Relaxed structures: AlAs0.375P0.625/GaP on GaAs0.4375P0.5625(001)

Each layer is strained to the substrate's lattice, and an alloy is one quasirandom cell.

Bulk AlAs0.375P0.625, strained in its (001) plane (AlAs0.375P0.625), relaxed in r2SCAN+rVV10:
{"group": "Pm", "cell": {"a": 7.821, "b": 7.821, "c": 11.085, "beta": 90.0}, "sites": [["Al", "1a", 0.2438, 0, 0.8103], ["Al", "1a", 0.2498, 0, 0.3127], ["Al", "1a", 0.7504, 0, 0.3061], ["Al", "1a", 0.7561, 0, 0.8086], ["Al", "1b", 0.244, 0.5, 0.3168], ["Al", "1b", 0.2496, 0.5, 0.8143], ["Al", "1b", 0.7504, 0.5, 0.8127], ["Al", "1b", 0.7561, 0.5, 0.3102], ["Al", "2c", 0.5007, 0.2503, 0.5701], ["Al", "2c", 0.5056, 0.2561, 0.0611], ["Al", "2c", 0.9945, 0.2504, 0.0571], ["Al", "2c", 0.9992, 0.256, 0.566], ["As", "1a", 0.5016, 0, 0.9352], ["As", "1a", 0.5024, 0, 0.4398], ["As", "1a", 0.9977, 0, 0.4399], ["As", "1b", 0.5022, 0.5, 0.4396], ["As", "2c", 0.2481, 0.252, 0.185], ["P", "1a", 0.9983, 0, 0.9354], ["P", "1b", 0.5017, 0.5, 0.9351], ["P", "1b", 0.9978, 0.5, 0.4398], ["P", "1b", 0.9983, 0.5, 0.9353], ["P", "2c", 0.248, 0.2519, 0.6899], ["P", "2c", 0.7519, 0.2519, 0.6897], ["P", "2c", 0.752, 0.2519, 0.1853]]}

A superlattice of the two layers (24 Al, 11 As, 24 Ga and 37 P atoms), relaxed in r2SCAN:
96
Lattice="7.8206 0 0 0 7.8206 0 0 0 32.6835" pbc="T T T"
Al 7.776 0 0.673
Al 3.957 3.922 0.689
Al 7.776 3.91 0.673
Al 3.957 7.809 0.689
As 1.949 3.919 2.068
P 5.873 3.918 2.076
As 1.949 7.812 2.068
P 5.873 7.812 2.076
Al 5.868 1.955 3.414
Al 5.904 5.865 3.446
Al 1.954 1.955 3.484
Al 1.915 5.865 3.517
As 3.928 1.955 4.887
As 7.804 1.955 4.887
As 3.926 5.865 4.882
P 7.803 5.865 4.871
Al 3.915 3.914 6.322
Al 7.814 3.96 6.272
Al 3.915 7.817 6.322
Al 7.814 7.771 6.272
P 1.939 3.925 7.643
P 5.881 3.925 7.642
P 1.939 7.805 7.643
P 5.881 7.805 7.642
Al 1.907 1.955 8.972
Al 5.912 1.955 8.955
Al 1.952 5.865 9.016
Al 5.869 5.865 8.999
As 3.921 1.955 10.356
P 7.808 1.955 10.355
P 3.923 5.865 10.351
P 7.809 5.865 10.354
Al 7.779 3.913 11.698
Al 3.954 3.96 11.745
Al 3.954 7.771 11.745
Al 7.779 7.818 11.698
As 1.94 3.929 13.114
P 5.883 3.927 13.114
As 1.94 7.802 13.114
P 5.883 7.803 13.114
Al 5.868 1.955 14.439
Al 1.954 1.955 14.516
Al 5.921 5.865 14.495
Al 1.897 5.865 14.574
As 3.931 1.955 15.91
As 7.801 1.955 15.911
As 3.928 5.865 15.906
P 7.799 5.865 15.935
Ga 3.921 3.914 17.345
Ga 7.809 3.945 17.318
Ga 3.921 7.817 17.345
Ga 7.809 7.786 17.318
P 1.948 3.917 18.656
P 5.871 3.917 18.677
P 1.948 7.814 18.656
P 5.871 7.814 18.677
Ga 1.946 1.955 19.989
Ga 5.874 1.955 20.002
Ga 1.954 5.865 20.002
Ga 5.866 5.865 20.015
P 0.002 1.955 21.341
P 3.907 1.955 21.325
P 0.003 5.865 21.343
P 3.907 5.865 21.34
Ga 0.001 0.001 22.674
Ga 3.909 0.003 22.669
Ga 0.001 3.91 22.674
Ga 3.909 3.907 22.669
P 1.956 0.001 24.007
P 5.864 0.001 24.007
P 1.956 3.909 24.007
P 5.864 3.909 24.007
Ga 1.955 1.955 25.341
Ga 5.865 1.955 25.344
Ga 1.956 5.865 25.339
Ga 5.865 5.865 25.343
P 0.003 1.955 26.677
P 3.907 1.955 26.677
P 0.003 5.865 26.678
P 3.907 5.865 26.677
Ga 0.005 0.001 28.013
Ga 3.906 0 28.011
Ga 0.005 3.909 28.013
Ga 3.906 3.91 28.011
P 5.864 0.001 29.336
P 5.864 3.909 29.336
P 1.957 0.002 29.359
P 1.957 3.908 29.359
Ga 1.963 1.955 30.705
Ga 5.859 1.955 30.671
Ga 1.955 5.865 30.695
Ga 5.866 5.865 30.663
P 3.928 1.955 32.043
P 7.804 1.955 32.023
P 3.928 5.865 32.023
P 7.804 5.865 32.022
